Orthorhombic La2PtGa3 from first principles

La2PtGa3 was built from La2PdSi3 (Imm2; itself a constructed crystal) by replacing Pd by Pt, then replacing Si by Ga.

How was it computed?
The geometry is from r2SCAN (our DFT code, 500 eV cutoff) under symmetry constraints. Values from the hybrid HSE06 (our DFT code) and PBEsol (our DFT code) follow a separate relaxation.

Computing times, on virtual CPUs of a shared AMD EPYC server
Method | k-points | One run
r2SCAN (our DFT code) | 8×8×8 | 95 s on 1 CPU
PBEsol (our DFT code) | 8×8×8 | 84 s on 1 CPU
r2SCAN (our DFT code, second run) | 8×8×8 | 77 s on 1 CPU
TM (VASP) | 8×8×8 | not given
HSE06 (our DFT code) | 7×7×7 | 78 s on 6 CPUs
HISS (our DFT code) | 7×7×7 | 80 s on 6 CPUs
One run is the wall time to compute the 6-atom cell from scratch, at fixed geometry with those k-points, plus any analysis of its bands, orbitals and charges, which differs between methods.

HSE06 tends to make a metal's bands too wide and its moments too large, so a GGA is often nearer to measurement. The density of states is a broadened average over interpolated bands, and can be 20% or more from the value at the Fermi level itself.

Where are the atoms?
The crystal is orthorhombic (Imm2). Its primitive cell in POSCAR format:
La2PtGa3
1.0
-4.1735 0 0
0 4.4393 0
2.0868 -2.2197 -7.6332
Ga Pt La
3 1 2
Direct
0.579 0.579 0.1581
0.3301 0.8301 0.6602
0.1639 0.6639 0.3279
0.4126 0.4126 0.8252
0.9956 0.9956 0.9911
0.7539 0.2539 0.5079

What is known of its stability?
At 0 K, r2SCAN finds no imaginary vibration at the zone centre, though the machine-learned potential PET-OMAD-S finds it unstable, with imaginary vibration in a supercell of 24 atoms (down to 50i cm⁻¹).

What does the calculation predict?
Formation energy (eV/atom): r2SCAN gives −0.941, HSE06 gives −0.950, PBEsol gives −0.827
Volume per atom (Å³): r2SCAN gives 23.57, HSE06 gives 23.63, PBEsol gives 22.81
Bulk modulus (GPa): PBEsol gives 83
Density of states at E_F (states/eV per atom): r2SCAN gives 0.68, HSE06 gives 0.55, PBEsol gives 0.79
Shear modulus (GPa): PBEsol gives 30
Debye temperature from elasticity (K): PBEsol gives 224

It has no band gap in r2SCAN, and the states at the Fermi level are mainly La d and Ga p. It has none in HSE06 or HISS either.